Relaxed point defects in BeCdS2 (Pna21)

Each is one defect in a periodic cell, named by the atoms that it adds and removes. Nearby atoms may have rearranged, and its site needn't be the most stable one. Unless it was free, the lattice is the bulk crystal's, which may come from another functional.

P in place of one S atom (Be16Cd16PS31, charge +3), relaxed in HSE06:
64
Lattice="-6.4131 -7.6336 6.1766 6.4131 -7.6336 6.1766 -6.4131 7.6336 6.1766" pbc="T T T"
S 0.974 -1.623 2.107
S -2.537 -1.204 2.532
Be -0.696 -1.169 3.283
S -3.538 -3.213 5.235
S -0.399 -0.756 5.206
S 2.464 -6.431 5.61
S -3.924 1.175 5.625
S -0.773 -5.061 5.698
Cd -5.904 4.756 6.016
S -4.104 -6.671 6.079
Be 3.598 -4.755 6.115
Be 0.474 -6.7 6.222
Cd -5.846 -2.899 6.169
Cd 0.533 -2.919 6.173
Cd -2.745 -0.988 6.189
Be -5.942 0.956 6.174
Be -2.81 2.862 6.167
Be -2.756 -4.776 6.362
P -5.361 -7.134 7.804
S 3.517 -4.538 8.228
S -3.056 3.21 8.242
S 0.391 -6.892 8.306
S -6.023 0.649 8.261
S -2.794 -4.478 8.384
S 0.744 -10.297 8.728
S -2.293 -8.723 8.724
S -5.656 -2.653 8.678
S 0.721 -2.612 8.655
S -8.875 -1.184 8.733
S -2.559 -1.16 8.679
Be -0.544 -0.989 9.164
Be 2.719 -10.543 9.338
Be -3.483 -10.29 9.251
Be -0.312 -8.579 9.301
Cd 2.662 -6.66 9.31
Cd -0.463 -4.751 9.319
Be -3.644 -2.834 9.317
Be -6.81 -0.994 9.267
Cd -3.742 0.995 9.289
Cd -7.142 -4.469 9.394
Cd -7.257 2.366 9.445
Cd -3.493 -6.599 9.494
S -0.471 -0.773 11.23
S -3.604 -10.684 11.298
S -9.967 -3.105 11.324
S -0.277 -8.365 11.391
S -3.526 -3.116 11.4
S -6.666 -0.747 11.365
S -0.799 -12.584 11.729
S -7.164 -4.995 11.806
S -0.719 -5.01 11.844
S -3.932 -6.494 11.92
Be 0.178 -14.331 12.028
Be -6.01 -6.664 12.341
Cd -2.728 -0.93 12.347
Cd -2.575 -8.647 12.36
Be -2.751 -4.78 12.38
Cd -5.805 -2.904 12.4
Cd -8.891 -1.118 12.385
S -6.26 -6.868 14.429
S -2.894 -4.543 14.494
Cd -3.889 -6.791 15.04
Be -3.675 -10.479 15.406
Cd -7.128 -4.666 15.382

P in place of one S atom (Be16Cd16PS31, charge +2, atomic moments summing to 0.5 μB), relaxed in HSE06:
64
Lattice="-6.4131 -7.6336 6.1766 6.4131 -7.6336 6.1766 -6.4131 7.6336 6.1766" pbc="T T T"
S -1.725 -0.364 2.272
S 0.798 -2.675 2.528
Be -0.15 -1.117 3.379
S -3.534 -3.107 5.204
S -0.24 -0.789 5.345
S -3.949 -6.465 5.641
S 2.471 -6.427 5.607
S -3.925 1.17 5.621
S -0.747 -5.013 5.657
Be -6.011 -6.627 5.968
Be 3.668 -4.759 6.131
Cd -5.816 4.739 6.146
Be 0.442 -6.682 6.181
Be -2.783 -4.813 6.211
Cd -5.862 -2.856 6.198
Cd -2.63 -0.921 6.18
Be -5.982 0.973 6.184
Be -2.754 2.85 6.171
Cd 0.644 -2.989 6.258
P -6.368 -6.948 8.105
S 3.581 -4.459 8.234
S 0.336 -6.921 8.291
S -2.996 -4.617 8.312
S -6.097 0.743 8.284
S -2.896 3.073 8.259
S 0.676 -10.262 8.684
S -2.511 -8.79 8.704
S 0.725 -2.694 8.743
S -5.67 -2.599 8.702
S -2.471 -1.201 8.689
S -8.891 -1.147 8.721
Be -0.423 -0.993 9.209
Be -3.599 -10.515 9.274
Be -0.477 -8.567 9.303
Cd 2.554 -6.436 9.314
Cd -0.654 -4.779 9.282
Be -3.648 -2.859 9.27
Be -6.862 -0.932 9.278
Cd -3.78 0.919 9.256
Cd -6.968 2.855 9.334
Be 2.413 -10.936 9.427
Cd -3.846 -6.759 9.361
Cd -7.019 -4.57 9.375
S -0.269 -0.75 11.288
S -3.499 -10.706 11.362
S -0.32 -8.345 11.378
S -9.903 -3.093 11.365
S -3.52 -3.078 11.385
S -6.725 -0.73 11.375
S -0.726 -12.572 11.725
S -3.92 -6.447 11.836
S -7.121 -5.024 11.82
S -0.729 -4.984 11.813
Cd -2.619 -0.879 12.13
Cd -5.845 -2.884 12.334
Cd -2.624 -8.567 12.383
Be -5.923 -6.667 12.415
Be -2.757 -4.767 12.354
Cd -9.038 -0.938 12.354
S -6.064 -6.905 14.479
S -2.865 -4.508 14.477
Be -3.642 -10.451 15.448
Cd -7.025 -4.774 15.397
Cd -3.759 -6.702 15.472

P in place of one S atom (Be16Cd16PS31, charge +1), relaxed in HSE06:
64
Lattice="-6.4131 -7.6336 6.1766 6.4131 -7.6336 6.1766 -6.4131 7.6336 6.1766" pbc="T T T"
S -1.755 -0.382 2.291
S 0.793 -2.711 2.529
Be -0.069 -1.043 3.283
S -3.543 -3.1 5.214
S -0.232 -0.771 5.294
S -3.941 -6.455 5.626
S 2.477 -6.423 5.608
S -3.928 1.183 5.609
S -0.744 -5.006 5.673
Be -5.999 -6.661 6.045
Cd -2.61 -0.903 6.141
Be 0.451 -6.676 6.199
Be -2.785 -4.808 6.224
Be 3.668 -4.745 6.153
Cd 0.636 -2.956 6.238
Cd -5.876 -2.872 6.229
Be -5.975 0.977 6.185
Be -2.749 2.859 6.169
Cd -5.827 4.763 6.166
P -6.367 -6.864 8.162
S 3.545 -4.425 8.241
S 0.363 -6.918 8.309
S -3.005 -4.636 8.326
S -6.107 0.751 8.287
S -2.9 3.062 8.262
S 0.687 -10.253 8.678
S -2.493 -8.806 8.705
S 0.694 -2.678 8.729
S -5.695 -2.589 8.728
S -2.491 -1.209 8.66
S -8.906 -1.142 8.717
Be -0.449 -0.987 9.209
Be -3.603 -10.521 9.261
Be -0.466 -8.563 9.307
Cd -3.939 -6.81 9.33
Cd 2.638 -6.496 9.285
Cd -0.653 -4.786 9.275
Cd -6.972 -4.696 9.282
Be -3.669 -2.865 9.267
Be -6.87 -0.926 9.28
Cd -3.788 0.909 9.257
Cd -6.97 2.866 9.347
Be 2.422 -10.923 9.431
S -0.267 -0.739 11.278
S -3.499 -10.702 11.356
S -0.314 -8.351 11.389
S -9.923 -3.086 11.367
S -3.514 -3.057 11.389
S -6.732 -0.712 11.384
S -0.726 -12.598 11.726
S -3.925 -6.432 11.822
S -7.133 -5.005 11.801
S -0.728 -4.979 11.81
Cd -2.588 -0.876 12.198
Be -2.758 -4.757 12.345
Cd -5.856 -2.885 12.312
Cd -2.629 -8.556 12.377
Be -5.941 -6.652 12.391
Cd -9.049 -0.933 12.36
S -6.081 -6.905 14.463
S -2.861 -4.496 14.477
Be -3.67 -10.446 15.446
Cd -7.03 -4.767 15.402
Cd -3.773 -6.694 15.461

P in place of one S atom (Be16Cd16PS31, atomic moments summing to 0.5 μB), relaxed in HSE06:
64
Lattice="-6.4131 -7.6336 6.1766 6.4131 -7.6336 6.1766 -6.4131 7.6336 6.1766" pbc="T T T"
S 0.716 -2.667 2.535
S -2.506 -1.189 2.533
Be -0.466 -1.016 3.118
S -3.529 -3.09 5.19
S -0.317 -0.747 5.213
S -3.925 -6.455 5.613
S 2.493 -6.452 5.623
S -0.724 -5.002 5.615
S -3.926 1.188 5.614
Be -5.984 -6.671 6.098
Be 0.453 -6.668 6.18
Be -2.76 -4.777 6.171
Be 3.674 -4.78 6.176
Cd -5.843 -2.886 6.178
Cd 0.582 -2.898 6.181
Cd -2.638 -0.933 6.176
Be -5.962 0.97 6.178
Be -2.752 2.86 6.174
Cd -5.827 4.762 6.184
P -6.157 -6.974 8.205
S 0.318 -6.897 8.284
S 3.611 -4.56 8.292
S -2.879 -4.517 8.274
S -6.091 0.734 8.281
S -2.897 3.107 8.275
S 0.693 -10.251 8.7
S -2.539 -8.758 8.724
S 0.751 -2.663 8.694
S -5.671 -2.603 8.696
S -8.887 -1.182 8.707
S -2.48 -1.166 8.694
Be -0.438 -0.985 9.236
Be -3.663 -10.478 9.272
Be 2.732 -10.489 9.269
Be -0.474 -8.571 9.268
Cd 2.64 -6.686 9.268
Cd -3.835 -6.605 9.318
Cd -6.854 -4.759 9.285
Cd -0.573 -4.749 9.281
Be -3.642 -2.83 9.259
Be -6.856 -0.948 9.269
Cd -3.774 0.95 9.276
Cd -7.008 2.869 9.274
S -0.314 -0.747 11.317
S -3.514 -10.725 11.375
S -0.313 -8.353 11.369
S -9.92 -3.085 11.371
S -3.517 -3.085 11.365
S -6.726 -0.723 11.373
S -0.722 -12.619 11.75
S -3.923 -6.452 11.826
S -7.123 -4.997 11.804
S -0.721 -4.989 11.801
Cd -2.624 -8.573 12.361
Be -5.967 -6.681 12.361
Be -2.757 -4.768 12.363
Cd -5.831 -2.877 12.359
Cd -9.04 -0.926 12.372
Cd -2.609 -0.931 12.361
S -6.095 -6.915 14.455
S -2.911 -4.54 14.464
Be -3.617 -10.505 15.443
Cd -3.782 -6.708 15.447
Cd -6.992 -4.749 15.414
